Relaxed crystal structures

NaNdGa4Se8 (Fddd), relaxed in r2SCAN+rVV10:
{"group": "Fddd", "origin": 2, "cell": {"a": 12.702, "b": 21.033, "c": 21.042}, "sites": [["Na", "16f", 0.125, 0.3717, 0.125], ["Nd", "8a", 0.125, 0.125, 0.125], ["Nd", "8b", 0.125, 0.125, 0.625], ["Ga", "32h", 0.0844, 0.2506, 0.305], ["Ga", "32h", 0.1241, 0.2525, 0.7601], ["Se", "32h", 0.0024, 0.0024, 0.1577], ["Se", "32h", 0.0026, 0.0875, 0.0017], ["Se", "32h", 0.005, 0.0871, 0.5018], ["Se", "32h", 0.0154, 0.2512, 0.5843]]}

KGaSiSe4 (I222), relaxed in r2SCAN+rVV10:
{"group": "I222", "cell": {"a": 8.159, "b": 8.021, "c": 6.088}, "sites": [["K", "2a", 0, 0, 0], ["Ga", "2d", 0, 0.5, 0], ["Si", "2b", 0.5, 0, 0], ["Se", "8k", 0.1553, 0.6577, 0.2655]]}

BaGa2Si2Se8 (P422), relaxed in r2SCAN+rVV10:
{"group": "P422", "cell": {"a": 7.85, "c": 6.089}, "sites": [["Ba", "1a", 0, 0, 0], ["Ga", "2e", 0.5, 0, 0], ["Si", "2f", 0.5, 0, 0.5], ["Se", "8p", 0.1668, 0.3444, 0.264]]}

GaMo3Se3 (P-3), relaxed in r2SCAN:
{"group": "P-3", "cell": {"a": 8.809, "c": 4.497}, "sites": [["Ga", "2d", "1/3", "2/3", 0.3401], ["Mo", "6g", 0.1485, 0.1898, 0.2526], ["Se", "6g", 0.3787, 0.0845, 0.2468]]}

TlGaSiSe4 (I222), relaxed in r2SCAN+rVV10:
{"group": "I222", "cell": {"a": 8.092, "b": 7.981, "c": 6.096}, "sites": [["Tl", "2a", 0, 0, 0], ["Ga", "2d", 0, 0.5, 0], ["Si", "2b", 0.5, 0, 0], ["Se", "8k", 0.1563, 0.6589, 0.2655]]}

Tl3Ga3SiSe8 (P-42c), relaxed in r2SCAN+rVV10:
{"group": "P-42c", "cell": {"a": 8.07, "c": 12.392}, "sites": [["Tl", "2d", 0, 0.5, 0.25], ["Tl", "4m", 0, 0.5, 0.5328], ["Si", "2a", 0, 0, 0.25], ["Ga", "2e", 0, 0, 0], ["Ga", "2c", 0.5, 0.5, 0.25], ["Ga", "2f", 0.5, 0.5, 0], ["Se", "8n", 0.1561, 0.1561, 0.1326], ["Se", "8n", 0.6651, 0.3391, 0.1247]]}

Tl2Ga2SiSe6 (I4/mcm), relaxed in r2SCAN+rVV10:
{"group": "I4/mcm", "cell": {"a": 8.048, "c": 18.456}, "sites": [["Tl", "8f", 0, 0, 0.0976], ["Si", "4b", 0, 0.5, 0.25], ["Ga", "8g", 0, 0.5, 0.0828], ["Se", "8h", 0.164, 0.664, 0], ["Se", "16l", 0.1569, 0.6569, 0.3278]]}

Na2Ga2SiSe6 (I4/mcm), relaxed in r2SCAN+rVV10:
{"group": "I4/mcm", "cell": {"a": 7.681, "c": 18.384}, "sites": [["Na", "8f", 0, 0, 0.1041], ["Si", "4b", 0, 0.5, 0.25], ["Ga", "8g", 0, 0.5, 0.0819], ["Se", "8h", 0.173, 0.673, 0], ["Se", "16l", 0.1638, 0.6638, 0.3289]]}

Na3Ga3SiSe8 (P4/nbm), relaxed in r2SCAN+rVV10:
{"group": "P4/nbm", "origin": 1, "cell": {"a": 7.663, "c": 12.359}, "sites": [["Na", "2b", 0, 0, 0.5], ["Na", "4g", 0, 0, 0.2069], ["Si", "2c", 0, 0.5, 0], ["Ga", "2d", 0, 0.5, 0.5], ["Ga", "4h", 0, 0.5, 0.2518], ["Se", "8m", 0.1638, 0.6638, 0.1176], ["Se", "8m", 0.172, 0.672, 0.6264]]}

Na3Ga3SiSe8 (P4/nbm), relaxed in r2SCAN:
{"group": "P4/nbm", "origin": 1, "cell": {"a": 7.774, "c": 12.41}, "sites": [["Na", "2b", 0, 0, 0.5], ["Na", "4g", 0, 0, 0.2009], ["Si", "2c", 0, 0.5, 0], ["Ga", "2d", 0, 0.5, 0.5], ["Ga", "4h", 0, 0.5, 0.2523], ["Se", "8m", 0.1612, 0.6612, 0.1175], ["Se", "8m", 0.1694, 0.6694, 0.6263]]}

Na3Ga3SiSe8 (P-1), relaxed in r2SCAN+rVV10:
{"group": "P-1", "cell": {"a": 7.402, "b": 7.56, "c": 14.061, "alpha": 82.19, "beta": 100.83, "gamma": 89.95}, "sites": [["Na", "2i", 0.8116, 0.2793, 0.868], ["Na", "2i", 0.2276, 0.8393, 0.6266], ["Na", "2i", 0.2286, 0.3457, 0.6288], ["Si", "2i", 0.0788, 0.7848, 0.8563], ["Ga", "2i", 0.577, 0.7889, 0.8425], ["Ga", "2i", 0.7684, 0.0773, 0.6492], ["Ga", "2i", 0.7697, 0.5961, 0.6499], ["Se", "2i", 0.8692, 0.7602, 0.9563], ["Se", "2i", 0.3611, 0.7599, 0.9544], ["Se", "2i", 0.0593, 0.0595, 0.7641], ["Se", "2i", 0.5297, 0.0735, 0.7409], ["Se", "2i", 0.0591, 0.5542, 0.7657], ["Se", "2i", 0.5296, 0.5554, 0.7407], ["Se", "2i", 0.7687, 0.864, 0.5387], ["Se", "2i", 0.7924, 0.3619, 0.5518]]}

Na3Ga3SiSe8 (P422), relaxed in r2SCAN+rVV10:
{"group": "P422", "cell": {"a": 7.708, "c": 12.395}, "sites": [["Na", "1a", 0, 0, 0], ["Na", "1d", 0.5, 0.5, 0.5], ["Na", "2g", 0, 0, 0.2952], ["Na", "2h", 0.5, 0.5, 0.1678], ["Ga", "2e", 0.5, 0, 0], ["Ga", "4i", 0, 0.5, 0.2486], ["Si", "2f", 0.5, 0, 0.5], ["Se", "8p", 0.1637, 0.3236, 0.8733], ["Se", "8p", 0.1667, 0.3405, 0.3829]]}

Na3Ga3SiSe8 (P4/nbm), relaxed in r2SCAN+rVV10:
{"group": "P4/nbm", "origin": 1, "cell": {"a": 7.772, "c": 12.441}, "sites": [["Na", "2a", 0, 0, 0], ["Na", "4g", 0, 0, 0.3312], ["Si", "2c", 0, 0.5, 0], ["Ga", "2d", 0, 0.5, 0.5], ["Ga", "4h", 0, 0.5, 0.2508], ["Se", "8m", 0.1621, 0.6621, 0.1163], ["Se", "8m", 0.1676, 0.6676, 0.6269]]}
